Relaxed crystal structures

Cu2Se (P-1), relaxed in r2SCAN:
{"group": "P-1", "cell": {"a": 7.084, "b": 6.938, "c": 7.96, "alpha": 98.87, "beta": 64.9, "gamma": 120.91}, "sites": [["Se", "2i", 0.2287, -0.0211, 0.2725], ["Se", "2i", 0.8555, 0.2769, 0.3186], ["Se", "2i", 0.5625, 0.6384, 0.2654], ["Cu", "2i", 0.0468, 0.6493, 0.1111], ["Cu", "2i", 0.2219, 0.385, 0.049], ["Cu", "2i", 0.5715, 0.8686, 0.0495], ["Cu", "2i", 0.1839, 0.6257, 0.3526], ["Cu", "2i", 0.6157, 0.3092, 0.1984], ["Cu", "2i", 0.9468, -0.0263, 0.1742]]}

Cu2Se (P4212), relaxed in r2SCAN:
{"group": "P42_12", "cell": {"a": 4.944, "c": 4.665}, "sites": [["Cu", "4e", 0.1848, 0.1848, 0], ["Se", "2c", 0, 0.5, 0.6829]]}

Cu7Se4 (P-43m), relaxed in LDA:
{"group": "P-43m", "cell": {"a": 5.582}, "sites": [["Cu", "1b", 0.5, 0.5, 0.5], ["Cu", "3c", 0, 0.5, 0.5], ["Cu", "3d", 0.5, 0, 0], ["Se", "4e", 0.2444, 0.2444, 0.2444]]}

Cu11Se6 (P-1), relaxed in r2SCAN:
{"group": "P-1", "cell": {"a": 6.823, "b": 6.919, "c": 7.789, "alpha": 81.19, "beta": 71.33, "gamma": 62.51}, "sites": [["Cu", "1a", 0, 0, 0], ["Cu", "2i", 0.1247, 0.1875, 0.1705], ["Cu", "2i", 0.1427, 0.563, 0.0394], ["Cu", "2i", 0.263, 0.1637, 0.8048], ["Cu", "2i", 0.444, 0.8334, 0.0225], ["Cu", "2i", 0.4606, 0.4788, 0.1873], ["Se", "2i", 0.106, 0.8166, 0.2544], ["Se", "2i", 0.2419, 0.5116, 0.7216], ["Se", "2i", 0.4057, 0.1617, 0.2978]]}

Cu7Se4 (Pnma), relaxed in r2SCAN:
{"group": "Pnma", "cell": {"a": 8.222, "b": 8.371, "c": 11.031}, "sites": [["Se", "4c", 0.2768, 0.25, 0.9836], ["Se", "4c", 0.7083, 0.25, -0.0101], ["Se", "8d", 0.0109, -0.0033, 0.2231], ["Cu", "8d", 0.2806, 0.0986, 0.1707], ["Cu", "8d", 0.8519, 0.0127, 0.0392], ["Cu", "4c", 0.5653, 0.25, 0.1782], ["Cu", "4c", -0.0079, 0.25, 0.9198], ["Cu", "4c", 0.4975, 0.25, 0.8344]]}

Cu2Se (Pnma), no spin, relaxed in r2SCAN:
{"group": "Pnma", "cell": {"a": 8.343, "b": 8.493, "c": 11.174}, "sites": [["Se", "4c", 0.2798, 0.25, 0.9796], ["Se", "4c", 0.7029, 0.25, 0.9782], ["Se", "8d", 0.0267, 0.998, 0.2175], ["Cu", "8d", 0.3001, 0.0992, 0.1665], ["Cu", "8d", 0.8508, 0.0077, 0.027], ["Cu", "4c", 0.578, 0.25, 0.1738], ["Cu", "4c", 0.995, 0.25, 0.9278], ["Cu", "4c", 0.4857, 0.25, 0.821], ["Cu", "4c", 0.8888, 0.25, 0.149]]}

Cu15Se8 (Pmn21), relaxed in r2SCAN:
{"group": "Pmn2_1", "cell": {"a": 8.374, "b": 8.322, "c": 11.114}, "sites": [["Se", "2a", 0, 0.0306, 0.9891], ["Se", "2a", 0, 0.5218, 0.5183], ["Se", "2a", 0, 0.4572, 0.982], ["Se", "2a", 0, 0.9536, 0.5165], ["Se", "4b", 0.7438, 0.772, 0.2164], ["Se", "4b", 0.7462, 0.2771, 0.2766], ["Cu", "4b", 0.8501, 0.0432, 0.1811], ["Cu", "4b", 0.8474, 0.5498, 0.3337], ["Cu", "4b", 0.7565, 0.6211, 0.0146], ["Cu", "4b", 0.7697, 0.084, 0.4368], ["Cu", "2a", 0, 0.3259, 0.1763], ["Cu", "2a", 0, 0.8314, 0.3249], ["Cu", "2a", 0, 0.7551, 0.921], ["Cu", "2a", 0, 0.2349, 0.5674], ["Cu", "2a", 0, 0.2348, 0.8329], ["Cu", "2a", 0, 0.7392, 0.6681], ["Cu", "2a", 0, 0.6433, 0.1475]]}

Cu4GeSe4 (R3m), relaxed in r2SCAN:
{"group": "R3m", "cell": {"a": 8.052, "c": 9.636}, "sites": [["Ge", "3a", 0, 0, 0], ["Se", "3a", 0, 0, 0.2516], ["Se", "9b", 0.8306, 0.1694, 0.9134], ["Cu", "9b", 0.1604, 0.8396, 0.3279], ["Cu", "3a", 0, 0, 0.6829]]}

Cu7Se4 (C2/m), relaxed in r2SCAN:
{"group": "C2/m", "cell": {"a": 13.33, "b": 8.322, "c": 8.141, "beta": 119.71}, "sites": [["Cu", "4g", 0, 0.1481, 0], ["Cu", "4i", 0.0618, 0, 0.7727], ["Cu", "4i", 0.2559, 0, 0.4902], ["Cu", "8j", 0.1102, 0.1663, 0.5501], ["Cu", "8j", 0.176, 0.2522, 0.3103], ["Se", "4i", 0.1971, 0, 0.1664], ["Se", "4i", 0.2647, 0, 0.7873], ["Se", "8j", 0.0194, 0.2831, 0.7475]]}

Cu7Se4 (P-3m1), relaxed in r2SCAN:
{"group": "P-3m1", "cell": {"a": 7.961, "c": 7.221}, "sites": [["Se", "6i", 0.1644, 0.8356, 0.2865], ["Se", "2d", "2/3", "1/3", 0.236], ["Cu", "2c", 0, 0, 0.1818], ["Cu", "6i", 0.4889, 0.5111, 0.1878], ["Cu", "6i", 0.1807, 0.8193, 0.9541]]}

Cu7Se4 (I41), relaxed in r2SCAN:
{"group": "I4_1", "cell": {"a": 10.177, "c": 7.522}, "sites": [["Cu", "4a", 0, 0, 0], ["Cu", "8b", 0.091, 0.5924, 0.538], ["Cu", "8b", 0.1412, 0.1783, 0.8039], ["Cu", "8b", 0.142, 0.1738, 0.2788], ["Se", "8b", 0.0008, 0.8034, 0.5471], ["Se", "8b", 0.0184, 0.7731, 0.0354]]}
